Relaxed structures: Pnma MoO3(100) on F-43m GaP(110)

3 cells of MoO3(100) on 2 of GaP(110), with [001] along [1-10]; the film is strained by −1.5% and −1.7% in the plane and +2.2% along its normal. The learned potential PET-MAD placed the film on the substrate, for up to three pairs of terminations. DFT then relaxed up to 6 Å on each side of the interface, with the rest of the substrate held and the rest of the film rigid, and the same atoms of each slab alone.

The strained slab of Pnma MoO3(100) alone (18 Mo and 54 O atoms), relaxed in r2SCAN+rVV10:
72
Lattice="3.8427 0 0 0 10.8689 0 0 0 33.6" pbc="T T F"
O 0.581 1.754 6.729
O 0.581 5.377 6.73
O 0.581 9 6.729
Mo 0.447 1.755 8.389
Mo 0.448 5.378 8.389
Mo 0.447 9.001 8.389
O 2.552 1.756 8.637
O 2.552 5.379 8.637
O 2.552 9.002 8.637
O 0.731 3.567 8.961
O 0.731 7.19 8.961
O 0.731 10.813 8.96
O 0.685 1.755 10.824
O 0.685 5.378 10.824
O 0.685 9.001 10.824
O 2.706 3.567 11.14
O 2.706 7.189 11.14
O 2.706 10.812 11.141
Mo 0.973 3.566 11.39
Mo 0.973 7.189 11.39
Mo 0.973 10.812 11.39
O 0.838 3.565 13.055
O 0.838 7.188 13.055
O 0.838 10.811 13.055
O 2.758 1.757 13.689
O 2.758 5.38 13.689
O 2.758 9.003 13.689
Mo 2.892 1.737 15.357
Mo 2.892 5.36 15.357
Mo 2.892 8.982 15.357
O 0.781 1.691 15.606
O 0.781 5.314 15.606
O 0.781 8.937 15.606
O 2.604 3.532 15.922
O 2.604 7.154 15.922
O 2.604 10.777 15.922
O 2.642 1.725 17.771
O 2.642 5.348 17.771
O 2.642 8.971 17.771
O 0.623 3.558 18.093
O 0.623 7.18 18.093
O 0.623 10.803 18.093
Mo 2.354 3.528 18.34
Mo 2.354 7.151 18.34
Mo 2.354 10.774 18.34
O 2.484 3.517 20.007
O 2.484 7.14 20.007
O 2.484 10.763 20.007
O 0.561 1.705 20.647
O 0.561 5.328 20.647
O 0.561 8.951 20.647
Mo 0.433 1.707 22.314
Mo 0.433 5.33 22.314
Mo 0.433 8.953 22.314
O 2.544 1.708 22.573
O 2.544 5.331 22.573
O 2.544 8.954 22.573
O 0.717 3.52 22.876
O 0.717 7.143 22.876
O 0.717 10.765 22.876
O 0.671 1.708 24.74
O 0.671 5.331 24.74
O 0.671 8.954 24.74
O 2.687 3.519 25.073
O 2.687 7.142 25.073
O 2.687 10.765 25.073
Mo 0.949 3.523 25.319
Mo 0.949 7.146 25.319
Mo 0.949 10.769 25.319
O 0.813 3.521 26.979
O 0.813 7.144 26.979
O 0.813 10.767 26.979
